Relaxed structures: I41/amd Mo2N(001) on Fm-3m Cu(111)

3 cells of Mo2N(001) on 10 of Cu(111), with [100] along [1-21]; the film is strained by +2.7% and −1.1% in the plane and +0.4% along its normal. The learned potential PET-MAD placed the film on the substrate, for up to three pairs of terminations. DFT then relaxed up to 6 Å on each side of the interface, with the rest of the substrate held and the rest of the film rigid, and the same atoms of each slab alone.

The interface (60 Cu, 36 Mo and 18 N atoms), relaxed in r2SCAN+rVV10:
114
Lattice="0 4.3716 0 -12.6197 0 0 0 0 35.84" pbc="T T F"
Cu -11.357 0.724 6.65
Cu -8.833 0.724 6.65
Cu -6.309 0.724 6.65
Cu -3.785 0.724 6.65
Cu -1.261 0.724 6.65
Cu -10.095 2.909 6.65
Cu -7.571 2.909 6.65
Cu -5.047 2.909 6.65
Cu -2.523 2.909 6.65
Cu 0.001 2.909 6.65
Cu -10.096 1.452 8.677
Cu -7.572 1.452 8.677
Cu -5.048 1.452 8.677
Cu -2.524 1.452 8.677
Cu 0 1.452 8.677
Cu -11.358 3.638 8.677
Cu -8.834 3.638 8.677
Cu -6.31 3.638 8.677
Cu -3.786 3.638 8.677
Cu -1.262 3.638 8.677
Cu -12.615 0.002 10.71
Cu -10.091 0.002 10.71
Cu -7.567 0.002 10.71
Cu -5.043 0.002 10.71
Cu -2.519 0.002 10.71
Cu -11.353 2.188 10.71
Cu -8.829 2.188 10.71
Cu -6.305 2.188 10.71
Cu -3.781 2.188 10.71
Cu -1.257 2.188 10.71
Cu -8.831 0.733 12.743
Cu -7.558 2.907 12.747
Cu -2.52 2.914 12.74
Cu -11.36 0.709 12.781
Cu -6.299 0.71 12.776
Cu -3.784 0.724 12.761
Cu -1.254 0.727 12.758
Cu -12.61 2.896 12.78
Cu -10.102 2.905 12.753
Cu -5.047 2.895 12.783
Cu -8.831 3.634 14.735
Cu -10.098 1.442 14.809
Cu -7.562 1.446 14.796
Cu -2.52 1.475 14.783
Cu -3.787 3.632 14.791
Cu -1.252 3.637 14.78
Cu -12.614 1.422 14.864
Cu -5.044 1.413 14.864
Cu -11.359 3.604 14.862
Cu -6.298 3.605 14.851
Cu -2.517 0.02 16.756
Cu -8.825 2.213 16.797
Cu -10.046 4.346 16.831
Cu -7.608 4.353 16.805
Cu -11.352 2.136 16.945
Cu -6.303 2.141 16.924
Cu -3.794 2.2 16.861
Cu -1.256 2.211 16.856
Cu -5.028 4.31 16.987
Cu -0.021 4.32 16.961
N -6.795 1.429 19.125
N -11.012 1.459 19.115
Mo -8.903 1.284 19.232
N -2.594 1.269 19.173
Mo -2.597 3.434 19.159
Mo -11.033 3.639 19.164
Mo -6.768 3.607 19.165
Mo -4.688 1.328 19.282
Mo -0.499 1.319 19.276
Mo -8.902 3.525 20.927
Mo -4.691 3.523 20.944
Mo -0.498 3.522 20.942
Mo -11.001 1.463 21.174
Mo -6.808 1.46 21.18
Mo -2.592 1.455 21.206
N -11.003 3.608 21.238
N -6.804 3.614 21.241
N -2.593 3.654 21.236
N -8.904 3.607 23.048
Mo -8.904 1.409 23.078
Mo -4.7 1.405 23.077
Mo -0.485 1.406 23.078
N -4.697 3.598 23.058
N -0.491 3.601 23.057
Mo -11.006 3.722 23.294
Mo -6.803 3.72 23.295
Mo -2.594 3.702 23.3
Mo -11.007 1.548 24.94
Mo -6.8 1.548 24.94
Mo -2.594 1.548 24.94
Mo -8.906 3.866 25.136
Mo -4.699 3.866 25.136
Mo -0.493 3.866 25.136
N -8.904 1.732 25.154
N -4.698 1.732 25.154
N -0.491 1.732 25.154
N -11.009 1.731 27.01
N -6.802 1.731 27.01
N -2.596 1.731 27.01
Mo -11.005 3.837 27.107
Mo -6.798 3.837 27.107
Mo -2.591 3.837 27.107
Mo -8.903 1.6 27.251
Mo -4.697 1.6 27.251
Mo -0.49 1.6 27.251
Mo -8.902 3.914 28.923
Mo -4.695 3.914 28.923
Mo -0.488 3.914 28.923
Mo -11.012 1.524 28.997
Mo -6.806 1.524 28.997
Mo -2.599 1.524 28.997
N -11.004 3.734 29.278
N -6.798 3.734 29.278
N -2.591 3.734 29.278

The strained slab of I41/amd Mo2N(001) alone (36 Mo and 18 N atoms), relaxed in r2SCAN+rVV10:
54
Lattice="0 4.3716 0 -12.6197 0 0 0 0 24" pbc="T T F"
N -11.021 1.241 6.808
N -6.814 1.241 6.808
N -2.608 1.241 6.808
Mo -11.021 3.432 7.091
Mo -6.814 3.432 7.091
Mo -2.608 3.431 7.091
Mo -8.918 1.211 7.203
Mo -4.711 1.211 7.203
Mo -0.505 1.211 7.203
Mo -8.918 3.401 8.804
Mo -4.711 3.401 8.804
Mo -0.505 3.401 8.804
Mo -11.021 1.314 8.975
Mo -6.814 1.314 8.975
Mo -2.608 1.314 8.975
N -11.021 3.486 9.093
N -6.814 3.486 9.093
N -2.608 3.486 9.093
N -8.918 3.473 10.934
N -4.711 3.473 10.934
N -0.505 3.473 10.934
Mo -8.917 1.268 10.971
Mo -4.711 1.268 10.971
Mo -0.504 1.268 10.971
Mo -11.021 3.593 11.179
Mo -6.815 3.593 11.179
Mo -2.608 3.593 11.179
Mo -11.021 1.449 12.817
Mo -6.814 1.449 12.817
Mo -2.607 1.449 12.817
N -8.918 1.633 13.031
N -4.712 1.633 13.031
N -0.505 1.633 13.031
Mo -8.92 3.766 13.013
Mo -4.713 3.766 13.013
Mo -0.507 3.766 13.013
N -11.023 1.631 14.887
N -6.816 1.631 14.887
N -2.61 1.631 14.887
Mo -11.018 3.738 14.985
Mo -6.812 3.738 14.985
Mo -2.605 3.738 14.985
Mo -8.917 1.5 15.128
Mo -4.711 1.5 15.128
Mo -0.504 1.5 15.128
Mo -8.915 3.814 16.801
Mo -4.709 3.814 16.801
Mo -0.502 3.814 16.801
Mo -11.026 1.424 16.874
Mo -6.82 1.424 16.874
Mo -2.613 1.424 16.874
N -11.018 3.635 17.155
N -6.812 3.635 17.155
N -2.605 3.635 17.155
